Relaxed structures: P63/mmc Ti(10-10) on Pm-3m FeRh(100)

2 cells of Ti(10-10) on 3 of FeRh(100), with [1-210] along [010]; the film is strained by +1.9% and −3.5% in the plane and +0.2% along its normal. The learned potential PET-MAD placed the film on the substrate, for up to three pairs of terminations. DFT then relaxed up to 6 Å on each side of the interface, with the rest of the substrate held and the rest of the film rigid, and the same atoms of each slab alone.

The interface (Fe12Rh12Ti20), relaxed in r2SCAN+rVV10:
44
Lattice="2.9844 0 0 0 8.9531 0 0 0 35.84" pbc="T T F"
Rh 1.492 1.492 6.513
Rh 1.492 4.477 6.513
Rh 1.492 7.461 6.513
Fe 0 0 8.005
Fe 0 2.984 8.005
Fe 0 5.969 8.005
Rh 1.492 1.492 9.497
Rh 1.492 4.477 9.497
Rh 1.492 7.461 9.497
Fe 0 0 10.989
Fe 0 2.984 10.989
Fe 0 5.969 10.989
Rh 1.492 1.493 12.475
Rh 1.493 4.487 12.485
Rh 1.493 7.45 12.485
Fe 0 3.001 13.965
Fe 0.002 5.969 14.026
Fe 0 8.938 13.963
Rh 1.493 1.492 15.396
Rh 1.497 4.438 15.487
Rh 1.497 7.5 15.485
Fe 2.983 0.158 16.982
Fe 2.983 2.826 16.984
Fe 0.011 5.97 16.952
Ti 1.536 4.271 18.396
Ti 1.536 7.668 18.397
Ti 1.375 1.493 19.059
Ti 0.062 5.97 19.865
Ti 0.028 3.574 20.895
Ti 0.028 8.37 20.893
Ti 1.544 1.496 21.98
Ti 1.536 5.975 22.109
Ti 1.519 3.735 23.723
Ti 1.519 8.211 23.723
Ti 0.029 1.496 24.535
Ti 0.029 5.973 24.535
Ti 0.009 3.739 26.257
Ti 0.009 8.215 26.257
Ti 1.505 1.499 27.035
Ti 1.505 5.976 27.035
Ti 1.491 3.735 28.678
Ti 1.491 8.211 28.678
Ti 0.001 1.499 29.462
Ti 0.001 5.975 29.462

The strained slab of P63/mmc Ti(10-10) alone (Ti20), relaxed in r2SCAN+rVV10:
20
Lattice="2.9844 0 0 0 8.9531 0 0 0 24" pbc="T T F"
Ti 1.546 3.734 6.529
Ti 1.545 8.21 6.53
Ti 0.057 1.496 7.371
Ti 0.057 5.973 7.371
Ti 0.032 3.734 9.04
Ti 0.032 8.211 9.041
Ti 1.52 1.496 9.878
Ti 1.52 5.972 9.878
Ti 1.526 3.734 11.593
Ti 1.526 8.21 11.593
Ti 0.036 1.495 12.404
Ti 0.036 5.972 12.404
Ti 0.016 3.738 14.126
Ti 0.016 8.214 14.126
Ti 1.513 1.498 14.904
Ti 1.513 5.975 14.904
Ti 1.498 3.734 16.548
Ti 1.498 8.211 16.548
Ti 0.008 1.498 17.331
Ti 0.008 5.974 17.331

The interface (Fe12Rh12Ti20), relaxed in r2SCAN+rVV10:
44
Lattice="2.9844 0 0 0 8.9531 0 0 0 36" pbc="T T F"
Fe 0 0 6.53
Fe 0 2.984 6.53
Fe 0 5.969 6.53
Rh 1.492 1.492 8.022
Rh 1.492 4.477 8.022
Rh 1.492 7.461 8.022
Fe 0 0 9.514
Fe 0 2.984 9.514
Fe 0 5.969 9.514
Rh 1.492 1.492 11.006
Rh 1.492 4.477 11.006
Rh 1.492 7.461 11.006
Fe 0.001 2.985 12.497
Fe 0.001 5.99 12.515
Fe 0.001 8.935 12.512
Rh 1.493 1.472 13.974
Rh 1.493 4.503 13.973
Rh 1.497 7.462 14.037
Fe 2.982 2.988 15.388
Fe 0.004 0.006 15.544
Fe 0.003 5.966 15.542
Rh 1.493 1.619 16.957
Rh 1.493 4.359 16.958
Rh 1.474 7.465 17.1
Ti 2.904 0.324 18.511
Ti 2.903 5.651 18.51
Ti 0.905 2.986 19.263
Ti 1.385 7.463 19.903
Ti 1.52 0.811 21.172
Ti 1.52 5.16 21.175
Ti 2.95 2.985 22.042
Ti 2.971 7.463 22.197
Ti 0.012 0.746 23.829
Ti 0.012 5.222 23.829
Ti 1.506 2.984 24.64
Ti 1.506 7.46 24.64
Ti 1.486 0.75 26.362
Ti 1.486 5.226 26.362
Ti 2.983 2.987 27.14
Ti 2.983 7.463 27.14
Ti 2.968 0.746 28.784
Ti 2.968 5.222 28.784
Ti 1.479 2.986 29.567
Ti 1.479 7.463 29.567
